Relaxed crystal structures

Tl2TeCl6 (Fm-3m), relaxed in HSEsol:
{"group": "Fm-3m", "cell": {"a": 10.033}, "sites": [["Tl", "8c", 0.25, 0.25, 0.25], ["Te", "4a", 0, 0, 0], ["Cl", "24e", 0.2508, 0, 0]]}

Cs2HfBr6 (Fm-3m), relaxed in HSEsol:
{"group": "Fm-3m", "cell": {"a": 10.878}, "sites": [["Cs", "8c", 0.25, 0.25, 0.25], ["Hf", "4a", 0, 0, 0], ["Br", "24e", 0.2388, 0, 0]]}

Cs2HfF6 (Fm-3m), relaxed in HSEsol:
{"group": "Fm-3m", "cell": {"a": 9.199}, "sites": [["Cs", "8c", 0.25, 0.25, 0.25], ["Hf", "4a", 0, 0, 0], ["F", "24e", 0.216, 0, 0]]}
